Relaxed point defects in TiSn7O16 (Fmmm)

Each is one defect in a periodic cell, named by the atoms that it adds and removes. Nearby atoms may have rearranged, and its site needn't be the most stable one. Unless it was free, the lattice is the bulk crystal's, which may come from another functional.

One O vacancy (O47Sn21Ti3, charge +2), loosely relaxed in r2SCAN:
71
Lattice="-6.6995 6.7054 0 -6.6995 -6.7054 0 -6.6995 0 9.5229" pbc="T T T"
O -11.445 0.03 0.011
O -1.952 0.031 0.012
Sn -6.699 0.064 0.001
Sn -3.358 3.35 0.004
Sn -10.041 3.351 0.004
O -7.984 -3.44 0.056
O -5.415 -3.437 0.056
O -6.699 5.613 1.525
Sn -6.7 -3.121 1.596
O -10.009 -2.039 1.586
O -3.387 -2.039 1.586
O -6.701 -1.165 1.639
Sn -10.046 0.007 1.584
Sn -3.35 0.007 1.584
O -9.999 2.049 1.586
O -3.403 2.049 1.586
Sn -6.7 3.402 1.588
O -6.698 1.332 1.659
O -7.983 -3.505 3.118
O -12.114 3.203 3.118
Sn -10.058 -3.355 3.169
O -12.11 -3.207 3.177
O -15.398 0.049 3.159
O -11.397 0.048 3.159
O -8.711 0.02 3.174
O -4.687 0.017 3.174
Ti -6.698 0.074 3.176
Sn -10.04 3.35 3.169
O -7.988 3.497 3.177
Sn -13.397 -0.177 3.339
O -6.7 -1.306 4.62
O -10.037 -2.035 4.746
O -6.698 1.285 4.664
Sn -13.398 3.298 4.746
O -10.059 4.67 4.747
Sn -10.044 -6.69 4.76
O -10.061 -4.646 4.758
Sn -10.052 0.015 4.76
O -10.039 2.059 4.759
Sn -6.7 3.317 4.786
O -13.399 -1.354 4.949
O -13.396 1.218 4.855
Sn -10.05 -3.335 6.348
O -8 -3.324 6.332
O -8.725 -0.008 6.342
Sn -6.699 -0.022 6.26
O -4.673 -0.009 6.341
O -12.097 3.384 6.332
Sn -10.048 3.371 6.349
O -12.095 -3.442 6.373
O -15.403 -0.006 6.353
Ti -13.397 -0.045 6.419
O -11.393 -0.007 6.353
O -8.004 3.261 6.373
O -13.399 -1.306 7.92
Sn -16.753 0.016 7.933
Sn -10.042 0.015 7.935
O -13.397 1.263 7.872
O -16.731 2.057 7.939
O -10.068 2.057 7.938
Sn -13.397 3.287 7.912
O -13.399 5.362 7.906
O -13.398 -5.498 7.978
Sn -13.4 -3.406 7.954
O -16.731 -2.036 7.952
O -10.064 -2.036 7.951
Ti -13.397 6.517 9.299
O -15.443 0.013 9.519
O -11.354 0.011 9.52
O -14.686 3.387 9.518
O -12.111 3.39 9.519

One Ti vacancy (O48Sn21Ti2, charge -4), loosely relaxed in r2SCAN:
71
Lattice="-6.6995 6.7054 0 -6.6995 -6.7054 0 -6.6995 0 9.5229" pbc="T T T"
Sn -10.05 -3.352 0.002
Sn -3.35 -3.352 0.002
O -8.011 -3.239 0.002
O -5.388 -3.238 0.003
O -11.281 0.001 0.003
O -8.684 0 0.001
Sn -6.699 0.001 0.002
O -4.715 0.001 0.002
O -2.118 0.001 0
O -8.012 3.238 0.001
O -5.388 3.241 0.002
Sn -6.701 -3.362 1.6
O -10.046 -2.059 1.602
O -3.352 -2.058 1.602
Sn -10.085 0.001 1.565
Sn -3.311 0.001 1.565
O -10.043 2.06 1.603
O -3.356 2.06 1.603
Sn -6.701 3.362 1.599
O -6.704 -5.298 1.717
O -6.7 -1.28 1.68
O -6.699 1.282 1.68
O -6.708 5.299 1.716
Sn -13.4 0.001 3.078
O -12.075 -3.399 3.212
Sn -10.05 -3.351 3.181
O -8.025 -3.3 3.213
O -15.464 0.001 3.203
O -11.335 -0.001 3.201
O -8.714 0.001 3.161
Ti -6.698 -0.001 3.202
O -4.685 -0.001 3.16
O -8.025 3.302 3.214
O -12.075 3.403 3.212
Sn -10.05 3.354 3.181
O -6.699 -1.266 4.697
O -6.698 1.268 4.695
Sn -10.05 -6.704 4.763
O -10.051 -4.66 4.763
Sn -13.399 -3.353 4.764
Sn -6.7 -3.353 4.762
O -10.048 -2.043 4.764
O -13.401 -1.268 4.829
Sn -10.05 0.001 4.763
O -13.399 1.268 4.829
O -10.051 2.045 4.763
O -10.049 4.662 4.764
Sn -10.05 -3.352 6.345
O -8.024 -3.402 6.314
O -12.074 -3.3 6.313
Ti -13.401 0.001 6.323
O -8.764 0.003 6.325
O -4.636 -0.002 6.324
O -12.075 3.304 6.314
Sn -10.049 3.353 6.345
O -8.025 3.4 6.314
O -15.414 0.002 6.366
O -11.385 0.001 6.365
Sn -6.7 0.003 6.448
O -13.39 -5.298 7.811
O -13.399 -1.28 7.845
O -13.399 1.281 7.845
O -13.4 5.299 7.808
Sn -13.398 -3.362 7.926
O -16.744 -2.059 7.924
O -10.056 -2.059 7.924
O -16.746 2.06 7.924
O -10.054 2.06 7.924
Sn -13.399 3.362 7.927
Sn -16.787 0.001 7.96
Sn -10.013 0.001 7.96

One Ti vacancy (O48Sn21Ti2, charge -3, atomic moments summing to 0.8 μB), loosely relaxed in r2SCAN:
71
Lattice="-6.6995 6.7054 0 -6.6995 -6.7054 0 -6.6995 0 9.5229" pbc="T T T"
Sn -10.05 -3.352 0.002
Sn -3.35 -3.352 0.002
O -8.012 -3.247 0.002
O -5.387 -3.246 0.002
O -11.306 0.001 0.002
O -8.696 0.001 0.002
Sn -6.7 0.001 0.001
O -4.704 0.001 0.001
O -2.093 0.002 0
O -8.012 3.247 0.001
O -5.388 3.249 0.001
Sn -6.7 -3.35 1.594
O -10.051 -2.054 1.597
O -3.347 -2.054 1.597
Sn -10.072 0.001 1.573
Sn -3.326 0.001 1.572
O -10.049 2.056 1.597
O -3.351 2.056 1.597
Sn -6.7 3.351 1.595
O -6.702 -5.311 1.691
O -6.7 -1.275 1.676
O -6.699 1.277 1.675
O -6.704 5.313 1.69
Sn -13.401 -0.001 3.091
O -12.078 -3.386 3.204
Sn -10.05 -3.351 3.179
O -8.021 -3.318 3.205
O -15.46 0.001 3.195
O -11.34 0 3.194
O -8.712 0.001 3.166
Ti -6.698 0 3.203
O -4.687 -0.001 3.165
O -8.021 3.317 3.205
O -12.079 3.387 3.204
Sn -10.049 3.354 3.179
O -6.699 -1.267 4.698
O -6.698 1.269 4.699
Sn -10.05 -6.704 4.763
O -10.051 -4.66 4.763
Sn -6.7 -3.352 4.764
O -10.05 -2.044 4.763
O -13.401 -1.268 4.827
Sn -10.05 0.001 4.763
O -13.399 1.268 4.827
O -10.05 2.046 4.763
Sn -6.7 3.353 4.763
O -10.048 4.661 4.763
Sn -10.05 -3.352 6.347
O -8.021 -3.387 6.322
O -12.078 -3.316 6.321
Ti -13.4 0.001 6.323
O -8.759 0.002 6.332
O -4.639 0 6.332
O -12.078 3.32 6.322
Sn -10.049 3.354 6.347
O -8.021 3.387 6.322
O -15.412 0.002 6.361
O -11.387 0.001 6.36
Sn -6.699 0.001 6.435
O -13.395 -5.312 7.835
O -13.4 -1.276 7.85
O -13.399 1.276 7.85
O -13.399 5.313 7.835
Sn -13.399 -3.35 7.932
O -16.748 -2.054 7.929
O -10.05 -2.055 7.929
O -16.752 2.056 7.929
O -10.048 2.056 7.929
Sn -13.4 3.351 7.931
Sn -16.773 0.001 7.954
Sn -10.027 0.001 7.953

One Sn vacancy (O48Sn20Ti3, charge -4), loosely relaxed in r2SCAN:
71
Lattice="-6.6995 6.7054 0 -6.6995 -6.7054 0 -6.6995 0 9.5229" pbc="T T T"
O -8.756 0.002 0.028
O -4.647 0 0.028
Ti -13.401 -0.001 0.159
O -6.701 -5.329 1.303
O -6.703 5.331 1.306
Sn -6.701 -3.365 1.582
O -10.048 -2.059 1.582
O -3.352 -2.059 1.582
O -6.701 -1.282 1.647
Sn -10.111 0.001 1.614
Sn -3.292 0.001 1.615
O -6.7 1.283 1.648
O -10.049 2.061 1.582
O -3.354 2.061 1.582
Sn -6.701 3.367 1.581
Sn -10.051 -3.351 3.173
O -8.009 -3.358 3.174
O -12.092 -3.345 3.173
O -15.483 0.002 3.174
O -11.317 -0.001 3.174
O -8.661 0.002 3.173
Ti -6.7 0.001 3.174
O -4.74 0 3.175
O -12.093 3.348 3.174
Sn -10.051 3.354 3.173
O -8.009 3.358 3.173
O -6.701 -1.281 4.7
Sn -16.688 0.001 4.733
Sn -10.109 0.001 4.732
O -6.7 1.284 4.7
O -10.053 -4.645 4.764
Sn -13.4 -3.338 4.766
O -10.047 -2.059 4.765
O -10.049 2.061 4.764
Sn -13.401 3.34 4.765
O -10.052 4.646 4.765
O -13.402 -1.375 5.045
O -13.4 1.375 5.041
Ti -13.399 0.002 6.188
Sn -10.051 -3.352 6.348
O -8.755 0.002 6.319
O -4.645 0.001 6.319
Sn -10.05 3.353 6.349
O -12.078 -3.456 6.357
O -8.022 -3.25 6.359
O -15.436 0.003 6.373
O -11.362 0.001 6.372
Sn -6.7 0.002 6.377
O -8.022 3.247 6.358
O -12.079 3.456 6.358
Sn -13.4 -3.352 7.934
O -16.749 -2.05 7.935
O -10.05 -2.05 7.935
O -13.4 -1.293 7.902
Sn -16.751 0.001 7.935
Sn -10.051 0.001 7.935
O -13.399 1.294 7.902
O -16.751 2.052 7.935
O -10.051 2.052 7.935
Sn -13.4 3.354 7.936
O -13.399 -5.411 7.97
O -13.4 5.412 7.966
Sn -10.051 -3.351 9.521
O -14.722 -3.248 9.512
O -12.079 -3.247 9.513
O -18.064 0 9.497
Sn -13.402 0 9.493
O -8.738 0.001 9.498
O -14.722 3.249 9.512
O -12.079 3.251 9.512
Sn -10.051 3.354 9.522

One Sn vacancy (O48Sn20Ti3, charge -3, atomic moments summing to 0.8 μB), loosely relaxed in r2SCAN:
71
Lattice="-6.6995 6.7054 0 -6.6995 -6.7054 0 -6.6995 0 9.5229" pbc="T T T"
O -8.753 0.001 0.021
O -4.65 0.001 0.021
Ti -13.401 0.002 0.135
O -6.701 -5.332 1.303
O -6.702 5.335 1.304
Sn -6.701 -3.345 1.585
O -10.061 -2.054 1.588
O -3.341 -2.055 1.588
Sn -10.096 0.001 1.6
Sn -3.307 0.001 1.6
O -10.06 2.056 1.588
O -3.343 2.056 1.588
Sn -6.701 3.347 1.584
O -6.701 -1.275 1.651
O -6.701 1.275 1.652
Sn -10.051 -3.352 3.174
O -8.008 -3.365 3.174
O -12.094 -3.338 3.173
O -15.449 0.001 3.173
O -11.349 0 3.175
O -8.681 0.001 3.173
Ti -6.7 0.001 3.174
O -4.72 0 3.175
O -12.094 3.34 3.174
Sn -10.051 3.354 3.173
O -8.008 3.366 3.173
O -6.701 -1.273 4.696
Sn -16.703 0.001 4.748
Sn -10.093 0.001 4.748
O -6.7 1.276 4.696
O -10.041 -4.649 4.759
Sn -6.701 -3.346 4.762
O -10.058 -2.055 4.759
O -10.06 2.056 4.759
Sn -6.701 3.347 4.761
O -10.041 4.651 4.759
O -13.401 -1.371 5.043
O -13.4 1.371 5.042
Ti -13.398 0 6.213
Sn -10.051 -3.352 6.349
O -8.751 0.001 6.327
O -4.648 0 6.326
Sn -10.05 3.354 6.349
O -12.082 -3.447 6.351
O -8.02 -3.258 6.352
O -15.431 0.002 6.369
O -11.367 0.001 6.367
Sn -6.699 0.002 6.377
O -8.019 3.257 6.351
O -12.082 3.448 6.351
Sn -13.4 -3.352 7.935
O -10.05 -2.05 7.935
O -16.75 -2.05 7.935
O -13.4 -1.294 7.9
Sn -16.75 0.001 7.935
Sn -10.051 0.001 7.936
O -13.399 1.296 7.9
O -16.751 2.052 7.935
O -10.051 2.052 7.935
Sn -13.4 3.353 7.935
O -13.4 -5.41 7.97
O -13.4 5.411 7.97
Sn -10.052 -3.351 9.521
O -14.72 -3.256 9.519
O -12.082 -3.256 9.519
O -18.069 0 9.502
Sn -13.401 0 9.493
O -8.733 0.001 9.503
O -14.72 3.257 9.518
O -12.082 3.259 9.518
Sn -10.051 3.353 9.521

One interstitial O atom (O49Sn21Ti3, charge -2), loosely relaxed in r2SCAN:
73
Lattice="-6.6995 6.7054 0 -6.6995 -6.7054 0 -6.6995 0 9.5229" pbc="T T T"
Sn -3.381 -3.341 -0.001
O -8.737 0.005 0.017
Sn -6.684 -0.032 0.013
O -1.999 0.026 0.029
O -8.041 3.318 0.043
O -5.417 3.258 0.019
O -6.446 5.432 1.131
O -6.687 -5.421 1.558
Sn -6.696 -3.327 1.593
O -3.299 -2.054 1.615
O -10.076 -2.039 1.588
Sn -10.099 -0.001 1.569
Sn -3.375 0.015 1.602
O -6.623 1.262 1.596
O -10.181 2.035 1.552
O -3.358 2.065 1.558
O -6.719 -1.271 1.67
Sn -6.77 3.43 1.661
O -8.797 -6.427 3.177
O -12.071 -3.417 3.174
Sn -10.05 -3.378 3.173
O -8.014 -3.381 3.174
Sn -13.458 -0.055 3.188
O -11.411 -0.053 3.171
O -8.767 -0.042 3.175
O -4.721 0.012 3.171
Ti -6.791 0.189 3.178
O -8.069 2.576 3.183
O -12.074 3.337 3.174
Sn -9.991 3.296 3.173
O -7.495 4.78 3.155
O -6.72 -1.263 4.672
Sn -3.381 0.016 4.742
Sn -6.774 3.443 4.682
O -9.997 4.653 4.729
O -10.059 -4.64 4.789
Sn -6.697 -3.318 4.753
O -10.073 -2.039 4.755
Sn -10.105 -0.001 4.778
O -13.387 1.297 4.806
O -6.615 1.264 4.751
O -10.192 2.035 4.794
O -13.153 -1.248 5.179
O -12.12 -3.429 6.319
Sn -10.079 -3.329 6.345
O -15.398 0.027 6.317
O -8.74 0.004 6.327
Sn -6.687 -0.025 6.336
O -8.041 3.328 6.299
Sn -10.08 3.366 6.345
O -8.014 -3.308 6.353
O -4.635 -0.038 6.35
Ti -13.369 0.071 6.366
O -11.348 0.106 6.425
O -12.114 3.425 6.369
O -13.418 -5.399 7.927
Sn -13.425 -3.336 7.892
O -16.748 -2.028 7.933
O -10.05 -2.028 7.936
O -13.418 -1.27 7.901
Sn -16.695 0.026 7.914
O -13.416 1.305 7.939
O -16.726 2.074 7.923
O -10.019 2.074 7.941
Sn -9.995 0.026 7.957
Sn -13.423 3.375 7.975
O -13.416 5.439 7.963
O -18.044 0.112 9.446
Ti -13.36 -6.645 9.512
O -14.713 -3.31 9.517
O -12.114 -3.287 9.5
O -11.335 -0.035 9.519
Sn -10.077 3.373 9.522

One interstitial O atom (O49Sn21Ti3, charge -1, atomic moments summing to 0.9 μB), loosely relaxed in r2SCAN:
73
Lattice="-6.6995 6.7054 0 -6.6995 -6.7054 0 -6.6995 0 9.5229" pbc="T T T"
Ti -6.655 -6.628 0.005
Sn -10.069 -3.326 0.005
O -8.012 -3.3 0.004
O -8.721 0.028 0.013
O -1.988 0.033 0.022
O -8.038 3.319 0.036
O -5.416 3.319 0.01
O -6.513 5.484 1.375
O -6.681 -5.415 1.535
Sn -6.686 -3.332 1.598
O -10.058 -2.019 1.588
O -3.391 -2.032 1.577
Sn -10.068 0.027 1.579
Sn -3.358 0.024 1.584
O -6.59 1.262 1.598
O -10.152 2.066 1.561
O -3.377 2.073 1.581
Sn -6.748 3.386 1.62
O -6.701 -1.264 1.673
O -7.875 4.472 3.125
O -8.01 -3.388 3.172
O -12.108 -3.311 3.174
Sn -10.053 -3.335 3.172
Sn -13.424 -0.103 3.168
O -11.378 -0.017 3.172
O -8.722 0.004 3.176
O -4.683 0.013 3.172
Ti -6.706 0.093 3.178
O -15.443 0.166 3.171
O -8.067 2.468 3.221
O -12.071 3.343 3.173
Sn -9.98 3.367 3.174
Sn -6.686 -3.337 4.748
O -6.704 -1.268 4.675
Sn -6.752 3.381 4.724
Sn -10.057 -6.679 4.759
O -10.073 -4.632 4.764
O -10.057 -2.019 4.756
Sn -10.072 0.029 4.767
O -13.379 1.285 4.812
O -6.567 1.25 4.755
O -10.186 2.065 4.79
O -10.064 4.675 4.766
O -13.243 -1.232 4.957
O -12.117 -3.381 6.332
Sn -10.07 -3.324 6.339
O -8.012 -3.301 6.342
O -15.386 0.035 6.324
O -8.723 0.029 6.332
Ti -13.361 0.073 6.34
O -8.039 3.316 6.31
Sn -6.674 -0.026 6.355
O -4.631 -0.025 6.365
O -11.36 0.054 6.392
O -12.122 3.44 6.374
Sn -10.088 3.371 6.356
Sn -13.429 -3.33 7.908
O -16.727 -2.024 7.94
O -10.031 -2.025 7.929
O -13.419 -1.262 7.863
Sn -16.697 0.025 7.924
Sn -10 0.024 7.945
O -13.4 1.303 7.891
O -16.738 2.073 7.919
O -10.04 2.072 7.946
O -13.4 -5.402 7.973
Sn -13.429 3.378 7.96
O -13.418 5.444 8.009
O -12.121 -3.277 9.495
Sn -10.088 -3.335 9.512
Sn -13.374 -0.021 9.517
O -11.334 -0.015 9.503
O -18.054 0.07 9.475

One interstitial Ti atom (O48Sn21Ti4, charge +4), loosely relaxed in r2SCAN:
73
Lattice="-6.6995 6.7054 0 -6.6995 -6.7054 0 -6.6995 0 9.5229" pbc="T T T"
O -5.427 -3.321 0.03
Sn -3.382 -3.326 0
O -8.668 -0.093 0.032
O -4.591 0.04 0.041
O -8.026 3.427 0.041
O -6.727 -5.487 1.515
Sn -6.803 -3.499 1.523
Sn -10.08 -0.039 1.537
Sn -3.167 0.086 1.532
O -9.985 2.01 1.523
O -6.603 5.45 1.519
O -10.085 -2.05 1.587
O -6.753 1.32 1.594
O -3.213 2.089 1.573
Sn -6.638 3.432 1.554
O -3.587 -2.023 1.783
O -6.452 -1.267 1.829
O -12.075 -3.398 3.172
Sn -10.041 -3.34 3.173
O -7.97 -3.322 3.172
Ti -5.138 -1.592 3.175
O -15.379 -0.06 3.173
Sn -13.334 -0.023 3.173
O -8.736 0.039 3.172
O -11.309 0.079 3.173
O -4.606 0.176 3.174
Ti -6.966 0.405 3.167
Sn -9.866 3.096 3.173
O -12.066 3.2 3.171
O -7.912 3.365 3.174
O -6.449 -1.272 4.522
O -10.287 4.683 4.564
O -6.749 1.316 4.745
O -9.91 -4.616 4.773
Sn -13.333 -3.276 4.791
O -10.084 -2.052 4.759
O -13.304 -1.257 4.826
Sn -10.079 -0.043 4.807
Sn -16.563 0.087 4.816
O -13.426 1.219 4.83
O -9.99 2.008 4.822
Sn -13.502 3.208 4.823
O -8.669 -0.091 6.313
O -4.591 0.042 6.305
O -12.126 3.384 6.316
Sn -10.081 3.378 6.346
O -8.025 3.421 6.303
O -12.085 -3.46 6.365
Sn -10.058 -3.331 6.381
O -8.021 -3.21 6.382
O -15.329 -0.089 6.386
Ti -13.321 -0.03 6.401
O -11.363 0.026 6.384
Sn -6.627 0.001 6.366
Sn -13.415 -3.355 7.916
O -16.808 -2.027 7.909
O -13.308 -1.282 7.882
Sn -16.685 0.013 7.939
Sn -9.984 0.012 7.929
O -13.407 1.282 7.861
O -9.986 2.053 7.917
O -13.408 -5.425 8.006
O -10.112 -2.027 7.96
O -16.683 2.053 7.953
Sn -13.415 3.353 7.953
O -13.309 5.425 7.984
O -14.721 -3.207 9.487
O -8.632 -0.087 9.485
Ti -20.023 -0.028 9.467
O -18.064 0.028 9.484
Sn -13.324 0.002 9.499
O -12.086 3.248 9.503
Sn -10.059 3.374 9.489

One interstitial Ti atom (O48Sn21Ti4, charge +3, atomic moments summing to 0.9 μB), loosely relaxed in r2SCAN:
73
Lattice="-6.6995 6.7054 0 -6.6995 -6.7054 0 -6.6995 0 9.5229" pbc="T T T"
O -5.423 -3.347 0.015
Sn -3.384 -3.315 0.007
O -8.673 -0.088 0.018
O -4.585 0.048 0.035
O -8.029 3.427 0.032
O -6.727 -5.484 1.513
Sn -6.798 -3.483 1.526
Sn -3.165 0.089 1.537
O -9.989 2.023 1.53
O -6.602 5.434 1.515
O -10.09 -2.048 1.582
Sn -10.044 -0.032 1.555
O -6.748 1.312 1.588
O -3.208 2.095 1.567
Sn -6.657 3.401 1.561
O -6.503 -1.316 1.744
O -3.584 -2.008 1.76
O -12.081 -3.397 3.172
Sn -10.049 -3.334 3.172
O -7.987 -3.336 3.172
Ti -5.177 -1.536 3.175
O -15.358 -0.057 3.172
Sn -13.321 -0.032 3.172
O -8.728 0.025 3.172
O -11.306 0.078 3.173
O -4.562 0.234 3.174
Ti -6.875 0.319 3.174
Sn -9.903 3.136 3.173
O -12.094 3.208 3.172
O -7.94 3.402 3.173
O -6.504 -1.311 4.6
O -10.286 4.698 4.587
O -9.905 -4.61 4.779
Sn -13.355 -3.303 4.783
O -10.089 -2.048 4.763
O -13.304 -1.271 4.829
Sn -10.044 -0.033 4.791
Sn -16.56 0.09 4.81
O -13.428 1.22 4.833
O -6.75 1.313 4.757
O -9.993 2.023 4.815
Sn -13.499 3.221 4.819
O -8.672 -0.087 6.326
O -4.585 0.049 6.309
O -12.123 3.361 6.329
Sn -10.083 3.389 6.34
O -8.029 3.425 6.312
O -12.088 -3.456 6.359
Sn -10.061 -3.326 6.38
O -8.024 -3.231 6.391
O -15.326 -0.079 6.387
Ti -13.311 -0.029 6.397
O -11.354 0.032 6.367
Sn -6.626 -0.009 6.357
Sn -13.412 -3.362 7.914
O -16.812 -2.022 7.91
O -13.302 -1.287 7.879
Sn -16.689 0.02 7.94
Sn -9.988 0.019 7.927
O -13.4 1.272 7.866
O -9.989 2.06 7.913
O -13.401 -5.434 8.003
O -10.114 -2.021 7.958
O -16.687 2.061 7.956
Sn -13.412 3.345 7.955
O -13.303 5.42 7.989
O -14.724 -3.229 9.478
O -8.628 -0.078 9.483
Ti -20.013 -0.03 9.474
O -18.053 0.033 9.501
Sn -13.325 -0.012 9.513
O -12.088 3.25 9.508
Sn -10.061 3.378 9.488

One interstitial Sn atom (O48Sn22Ti3, charge +4), loosely relaxed in r2SCAN:
73
Lattice="-6.6995 6.7054 0 -6.6995 -6.7054 0 -6.6995 0 9.5229" pbc="T T T"
O -5.474 -3.269 0.029
O -8.716 -0.053 0.04
O -4.627 0.071 0.025
O -8.078 3.492 0.037
O -6.786 -5.435 1.515
Sn -6.853 -3.448 1.517
Sn -10.142 -0.005 1.542
Sn -3.211 0.136 1.515
O -6.742 1.415 1.476
O -10.054 2.055 1.51
Sn -6.672 3.489 1.54
O -6.671 5.5 1.529
O -10.152 -2.016 1.584
O -3.262 2.134 1.57
O -3.623 -1.981 1.793
O -6.467 -1.243 1.8
O -12.125 -3.369 3.174
Sn -10.09 -3.295 3.173
O -8.015 -3.261 3.171
Ti -5.131 -1.586 3.168
O -15.44 -0.007 3.171
Sn -13.394 0.031 3.172
O -11.383 0.127 3.173
O -8.859 0.079 3.172
O -4.651 0.222 3.174
Sn -6.945 0.469 3.171
Sn -9.894 3.107 3.173
O -12.111 3.235 3.168
O -7.938 3.325 3.174
O -6.464 -1.247 4.543
O -10.322 4.725 4.55
O -9.957 -4.572 4.775
Sn -6.851 -3.444 4.824
Sn -13.37 -3.218 4.807
O -10.148 -2.015 4.762
O -13.373 -1.206 4.818
Sn -10.14 -0.004 4.803
Sn -16.608 0.135 4.827
O -13.484 1.272 4.828
O -10.057 2.054 4.836
O -6.744 1.413 4.869
O -8.715 -0.053 6.304
O -4.625 0.071 6.318
O -12.174 3.436 6.315
O -8.078 3.49 6.308
O -12.127 -3.371 6.388
Sn -10.105 -3.288 6.385
O -8.07 -3.157 6.379
O -15.372 -0.038 6.391
Ti -13.37 0.023 6.393
Sn -6.664 0.044 6.396
O -11.417 0.069 6.382
Sn -10.131 3.429 6.351
O -13.456 1.337 7.842
Sn -13.468 -3.302 7.919
O -16.848 -1.98 7.91
O -13.362 -1.232 7.872
Sn -16.727 0.055 7.949
Sn -10.025 0.056 7.918
O -10.029 2.096 7.914
Sn -13.467 3.404 7.95
O -13.453 -5.37 8.024
O -10.147 -1.98 7.957
O -16.728 2.095 7.952
O -13.362 5.472 7.994
Ti -13.37 -6.68 9.472
Sn -10.13 -3.278 9.515
O -14.772 -3.155 9.488
O -8.672 -0.038 9.477
O -18.116 0.07 9.487
Sn -13.366 0.051 9.469
O -12.128 3.334 9.482
Sn -10.108 3.418 9.484

One interstitial Sn atom (O48Sn22Ti3, charge +2), loosely relaxed in r2SCAN:
73
Lattice="-6.6995 6.7054 0 -6.6995 -6.7054 0 -6.6995 0 9.5229" pbc="T T T"
O -11.371 -0.072 0.031
O -2.051 0.038 0.03
O -8.019 3.152 0
Sn -10.062 3.331 0.005
O -6.638 -5.284 1.26
O -6.786 5.245 1.259
Sn -6.802 -3.235 1.491
Sn -6.624 3.198 1.491
O -9.959 -2.089 1.582
O -3.329 -2.055 1.619
Sn -9.944 -0.054 1.55
Sn -3.476 0.02 1.55
O -10.094 2.018 1.62
O -3.471 2.053 1.582
O -6.733 -1.258 1.652
O -6.685 1.221 1.655
O -8.959 -6.632 3.173
O -7.98 -3.519 3.171
Sn -10.061 -3.371 3.173
O -12.145 -3.22 3.174
Sn -14.077 -1.108 3.173
O -11.158 -0.108 3.174
O -4.78 -0.055 3.174
O -8.64 0.016 3.173
Ti -6.71 -0.02 3.173
Sn -12.746 1.067 3.173
O -12.16 3.084 3.172
Sn -10.061 3.333 3.172
O -7.963 3.582 3.174
O -6.733 -1.261 4.69
O -6.686 1.219 4.695
O -10.094 2.017 4.725
O -10.032 4.65 4.726
O -10.168 -4.653 4.763
O -9.958 -2.09 4.765
Sn -9.941 -0.056 4.798
Sn -3.474 0.018 4.798
Sn -6.802 -3.238 4.853
Sn -6.624 3.194 4.856
O -13.486 -1.461 5.087
O -13.335 1.42 5.087
O -11.37 -0.074 6.315
O -15.449 0.035 6.317
O -8.019 3.154 6.347
Sn -10.063 3.331 6.339
O -12.107 3.511 6.348
O -12.071 -3.447 6.409
Sn -10.061 -3.374 6.385
O -8.052 -3.297 6.407
Ti -13.409 -0.024 6.383
O -8.715 0.005 6.379
Sn -6.71 -0.025 6.393
O -4.705 -0.045 6.377
Sn -13.413 -3.372 7.933
O -16.72 -2.061 7.909
O -13.443 -1.298 7.873
Sn -16.761 -0.023 7.935
Sn -10.061 -0.023 7.934
O -13.378 1.263 7.873
O -10.101 2.018 7.91
Sn -13.416 3.333 7.935
O -13.379 -5.448 7.996
O -10.021 -2.061 7.96
O -16.801 2.017 7.958
O -13.444 5.403 7.996
O -14.752 -3.297 9.459
O -12.107 -3.195 9.52
O -15.416 0.005 9.491
Sn -13.412 -0.016 9.476
O -11.406 -0.045 9.491
Ti -6.713 -0.016 9.486
O -12.072 3.256 9.458
Sn -10.063 3.334 9.485

One interstitial Sn atom (O48Sn22Ti3, charge +3, atomic moments summing to 0.9 μB), loosely relaxed in r2SCAN:
73
Lattice="-6.6995 6.7054 0 -6.6995 -6.7054 0 -6.6995 0 9.5229" pbc="T T T"
O -5.466 -3.298 0.018
O -8.725 -0.049 0.025
O -4.628 0.087 0.026
O -8.073 3.483 0.026
O -6.788 -5.436 1.508
Sn -6.849 -3.437 1.526
Sn -10.12 0.015 1.545
Sn -3.202 0.148 1.52
O -6.768 1.396 1.493
O -10.043 2.07 1.517
Sn -6.694 3.469 1.55
O -6.658 5.488 1.523
O -10.159 -2 1.584
O -3.257 2.147 1.563
O -6.522 -1.28 1.724
O -3.589 -1.966 1.75
O -12.132 -3.379 3.172
Sn -10.098 -3.288 3.172
O -8.04 -3.273 3.171
Ti -5.114 -1.572 3.174
O -15.415 -0.003 3.171
Sn -13.382 0.026 3.172
O -11.373 0.135 3.171
O -8.845 0.072 3.173
O -4.597 0.287 3.172
Sn -6.904 0.377 3.172
O -12.15 3.197 3.171
Sn -9.933 3.151 3.173
O -7.968 3.373 3.173
O -6.52 -1.281 4.621
O -10.29 4.74 4.596
O -9.953 -4.558 4.781
Sn -6.852 -3.437 4.817
Sn -13.391 -3.235 4.795
O -10.157 -2.001 4.761
O -13.358 -1.217 4.819
Sn -10.124 0.014 4.799
Sn -16.598 0.148 4.824
O -13.488 1.269 4.836
O -10.048 2.069 4.828
O -6.769 1.396 4.851
O -8.725 -0.049 6.318
O -4.628 0.088 6.316
O -12.165 3.406 6.324
Sn -10.124 3.438 6.35
O -8.073 3.483 6.316
O -12.13 -3.382 6.374
Sn -10.105 -3.276 6.38
O -8.07 -3.177 6.388
O -15.37 -0.028 6.396
Ti -13.369 0.028 6.392
Sn -6.672 0.023 6.386
O -11.413 0.083 6.377
Sn -13.46 -3.317 7.918
O -16.856 -1.97 7.912
O -13.353 -1.245 7.868
Sn -16.734 0.07 7.943
Sn -10.032 0.07 7.923
O -13.451 1.322 7.856
O -10.031 2.108 7.916
Sn -13.458 3.389 7.949
O -13.449 -5.384 8.012
O -10.153 -1.969 7.955
O -16.731 2.108 7.951
O -13.355 5.461 7.999
Ti -13.368 -6.679 9.478
Sn -10.124 -3.267 9.517
O -14.77 -3.175 9.48
Sn -13.371 0.023 9.481
O -8.67 -0.028 9.473
O -18.113 0.084 9.492
O -12.131 3.324 9.494
Sn -10.107 3.43 9.487
